Relaxed structures: Pm-3m LaCd(110) on Pnma CaZrO3(010)

3 cells of LaCd(110) on 2 of CaZrO3(010), with [1-10] along [001]; the film is strained by +0.9% and −1.6% in the plane and +0.8% along its normal. The learned potential PET-MAD placed the film on the substrate, for up to three pairs of terminations. DFT then relaxed up to 6 Å on each side of the interface, with the rest of the substrate held and the rest of the film rigid, and the same atoms of each slab alone.

The interface (20 Ca, 15 Cd, 15 La, 60 O and 20 Zr atoms), relaxed in r2SCAN+rVV10:
130
Lattice="5.572 0 0 0 11.5311 0 0 0 46.08" pbc="T T F"
O 3.321 2.58 7.111
O 5.037 5.459 7.111
O 3.321 8.345 7.111
O 5.037 11.225 7.111
Ca 2.929 0.346 7.289
Ca 5.432 3.229 7.291
Ca 2.929 6.112 7.289
Ca 5.432 8.995 7.291
O 1.045 1.763 8.631
O 1.741 4.645 8.628
O 1.045 7.529 8.631
O 1.741 10.41 8.628
Zr 0.021 0.01 9.046
Zr 2.767 2.892 9.046
Zr 0.021 5.776 9.046
Zr 2.767 8.657 9.046
O 3.823 1.065 9.47
O 4.538 3.946 9.467
O 3.823 6.83 9.47
O 4.538 9.712 9.467
O 0.596 0.247 11.089
Ca 5.514 2.579 11.094
O 2.19 3.131 11.088
Ca 2.843 5.461 11.095
O 0.596 6.013 11.089
Ca 5.514 8.345 11.094
O 2.19 8.896 11.088
Ca 2.843 11.227 11.095
O 3.882 1.151 12.618
O 4.475 4.034 12.618
O 3.882 6.916 12.618
O 4.475 9.799 12.618
Zr 0 0 13.073
Zr 2.786 2.883 13.073
Zr 0 5.766 13.073
Zr 2.786 8.648 13.073
O 1.096 1.732 13.527
O 1.69 4.615 13.527
O 1.096 7.497 13.527
O 1.69 10.38 13.527
Ca 2.711 0.302 15.072
O 3.383 2.644 15.072
Ca 0.075 3.185 15.072
O 4.975 5.527 15.072
Ca 2.711 6.067 15.072
O 3.383 8.409 15.072
Ca 0.075 8.95 15.072
O 4.975 11.292 15.072
O 1.096 1.732 16.618
O 1.69 4.615 16.618
O 1.096 7.497 16.618
O 1.69 10.38 16.618
Zr 0 0 17.072
Zr 2.786 2.883 17.072
Zr 0 5.766 17.072
Zr 2.786 8.648 17.072
O 3.882 1.151 17.526
O 4.475 4.034 17.526
O 3.882 6.916 17.526
O 4.475 9.799 17.526
O 0.597 0.239 19.072
Ca 5.497 2.581 19.072
O 2.189 3.122 19.072
Ca 2.861 5.464 19.072
O 0.597 6.004 19.072
Ca 5.497 8.346 19.072
O 2.189 8.887 19.072
Ca 2.861 11.229 19.072
O 3.877 1.144 20.628
O 4.471 4.037 20.607
O 3.903 6.933 20.593
O 4.484 9.797 20.589
Zr 2.781 2.885 21.072
Zr 5.567 5.759 21.068
Zr 2.801 8.648 21.054
Zr 0.004 11.524 21.06
O 1.087 1.733 21.508
O 1.681 4.616 21.515
O 1.127 7.482 21.506
O 1.695 10.38 21.495
Ca 0.121 8.891 23.02
Ca 2.721 0.317 23.056
O 3.4 2.673 23.069
Ca 0.073 3.188 23.075
O 4.929 5.562 23.079
Ca 2.682 6.039 23.107
O 3.431 8.451 23.075
O 4.928 11.216 23.063
O 1.183 1.599 24.434
O 1.552 10.258 24.414
O 1.52 4.476 24.487
O 1.245 7.377 24.493
Zr 0.036 0.029 24.965
Zr 2.737 2.902 25.039
Zr 0.013 5.834 25.046
Zr 2.78 8.753 24.994
O 3.924 1.16 25.378
O 4.026 7.116 25.538
O 4.308 4.151 25.57
O 4.292 9.954 25.8
La 3.837 0.239 27.629
La 4.33 7.992 27.771
La 4.229 4.148 27.93
Cd 1.374 2.257 28.018
Cd 1.371 6.038 28.057
Cd 1.371 9.834 28.097
Cd 4.098 2.111 30.58
Cd 4.224 6.117 30.647
Cd 4.131 9.924 30.562
La 1.292 0.287 30.738
La 1.392 4.122 30.804
La 1.425 7.972 30.794
La 4.159 0.285 33.493
Cd 1.373 2.207 33.493
La 4.159 4.128 33.493
Cd 1.373 6.05 33.493
La 4.159 7.972 33.493
Cd 1.373 9.894 33.493
La 1.368 0.279 36.192
La 1.368 4.123 36.192
La 1.368 7.966 36.192
Cd 4.157 2.209 36.373
Cd 4.157 6.052 36.373
Cd 4.157 9.896 36.373
Cd 1.377 2.205 38.892
Cd 1.377 6.049 38.892
Cd 1.377 9.892 38.892
La 4.162 0.286 39.049
La 4.162 4.13 39.049
La 4.162 7.973 39.049

The strained slab of Pm-3m LaCd(110) alone (15 Cd and 15 La atoms), relaxed in r2SCAN+rVV10:
30
Lattice="5.572 0 0 0 11.5311 0 0 0 25.6" pbc="T T F"
Cd 1.391 2.212 7.337
Cd 1.391 6.056 7.337
Cd 1.391 9.899 7.337
La 4.177 0.29 7.375
La 4.176 4.134 7.375
La 4.176 7.978 7.375
La 1.386 0.289 10.04
Cd 4.172 2.212 10.039
La 1.386 4.133 10.041
Cd 4.172 6.055 10.039
La 1.386 7.977 10.041
Cd 4.172 9.899 10.039
La 4.168 0.29 12.804
Cd 1.382 2.212 12.804
La 4.168 4.134 12.804
Cd 1.382 6.056 12.804
La 4.168 7.978 12.804
Cd 1.382 9.899 12.804
La 1.377 0.285 15.503
La 1.377 4.128 15.503
La 1.377 7.972 15.503
Cd 4.165 2.214 15.684
Cd 4.165 6.058 15.684
Cd 4.165 9.902 15.684
Cd 1.386 2.21 18.203
Cd 1.386 6.054 18.203
Cd 1.386 9.898 18.203
La 4.171 0.291 18.36
La 4.171 4.135 18.36
La 4.171 7.979 18.36

The interface (20 Ca, 15 Cd, 15 La, 60 O and 20 Zr atoms), relaxed in r2SCAN+rVV10:
130
Lattice="5.572 0 0 0 11.5311 0 0 0 46.08" pbc="T T F"
O 3.847 1.101 7.079
O 4.512 3.982 7.077
O 3.847 6.866 7.079
O 4.512 9.748 7.077
Zr 5.446 0.007 7.502
Zr 2.91 2.891 7.502
Zr 5.446 5.772 7.502
Zr 2.91 8.656 7.502
O 1.19 1.575 7.858
O 1.596 4.459 7.858
O 1.19 7.341 7.858
O 1.596 10.224 7.858
Ca 2.647 0.253 9.297
Ca 0.138 3.136 9.299
Ca 2.647 6.018 9.297
Ca 0.138 8.901 9.299
O 3.409 2.646 9.414
O 4.949 5.529 9.414
O 3.409 8.411 9.414
O 4.949 11.294 9.414
O 1.104 1.714 10.938
O 1.682 4.597 10.938
O 1.104 7.48 10.938
O 1.682 10.362 10.938
Zr 2.782 2.864 11.422
Zr 0.004 5.747 11.423
Zr 2.782 8.63 11.422
Zr 0.004 11.513 11.423
O 3.882 1.151 11.866
O 4.475 4.034 11.866
O 3.882 6.916 11.866
O 4.475 9.799 11.866
O 0.597 0.239 13.411
Ca 5.497 2.581 13.411
O 2.189 3.122 13.411
Ca 2.861 5.464 13.411
O 0.597 6.004 13.411
Ca 5.497 8.346 13.411
O 2.189 8.887 13.411
Ca 2.861 11.229 13.411
O 3.882 1.151 14.957
O 4.475 4.034 14.957
O 3.882 6.916 14.957
O 4.475 9.799 14.957
Zr 0 0 15.411
Zr 2.786 2.883 15.411
Zr 0 5.766 15.411
Zr 2.786 8.648 15.411
O 1.096 1.732 15.865
O 1.69 4.615 15.865
O 1.096 7.497 15.865
O 1.69 10.38 15.865
Ca 2.711 0.302 17.411
O 3.383 2.644 17.411
Ca 0.075 3.185 17.411
O 4.975 5.527 17.411
Ca 2.711 6.067 17.411
O 3.383 8.409 17.411
Ca 0.075 8.95 17.411
O 4.975 11.292 17.411
O 1.096 1.732 18.956
O 1.69 4.615 18.956
O 1.096 7.497 18.956
O 1.69 10.38 18.956
Zr 0 0 19.41
Zr 2.786 2.883 19.41
Zr 0 5.766 19.41
Zr 2.786 8.648 19.41
O 3.882 1.151 19.864
O 4.475 4.034 19.864
O 3.882 6.916 19.864
O 4.475 9.799 19.864
Ca 5.536 2.583 21.347
O 0.58 0.226 21.411
O 2.194 3.121 21.392
Ca 2.822 5.468 21.361
O 0.578 6.022 21.405
Ca 5.525 8.341 21.382
O 2.21 8.899 21.427
Ca 2.828 11.237 21.366
O 3.85 1.123 22.925
O 4.513 3.998 22.86
O 3.82 6.874 22.939
O 4.522 9.755 22.965
Zr 5.506 0.022 23.429
Zr 2.865 2.92 23.407
Zr 5.501 5.78 23.453
Zr 2.834 8.675 23.459
O 1.152 1.674 23.84
O 1.643 4.565 23.825
O 1.116 7.468 23.9
O 1.655 10.349 23.929
Ca 2.7 6.105 25.119
Ca 0.16 3.195 25.162
Ca 0.124 9.067 25.242
Ca 2.6 0.444 25.255
O 4.81 5.329 25.322
O 3.475 2.687 25.37
O 3.542 8.277 25.39
O 4.827 11.308 25.387
La 3.899 3.958 27.583
La 4.511 0.13 27.789
La 3.907 7.893 27.808
Cd 1.25 5.886 28.087
Cd 1.275 2.208 28.177
Cd 1.47 9.872 28.196
Cd 3.985 2.176 30.478
Cd 3.917 5.879 30.472
Cd 3.963 9.818 30.589
La 1.159 4.067 30.839
La 1.16 7.879 30.788
La 1.272 0.234 30.862
La 4.104 0.203 33.504
Cd 1.318 2.125 33.504
La 4.104 4.047 33.504
Cd 1.318 5.969 33.504
La 4.104 7.891 33.504
Cd 1.318 9.812 33.504
La 1.313 0.198 36.203
La 1.313 4.041 36.203
La 1.313 7.885 36.203
Cd 4.102 2.127 36.384
Cd 4.102 5.971 36.384
Cd 4.102 9.815 36.384
Cd 1.322 2.123 38.903
Cd 1.322 5.967 38.903
Cd 1.322 9.811 38.903
La 4.107 0.204 39.059
La 4.107 4.048 39.059
La 4.107 7.892 39.059
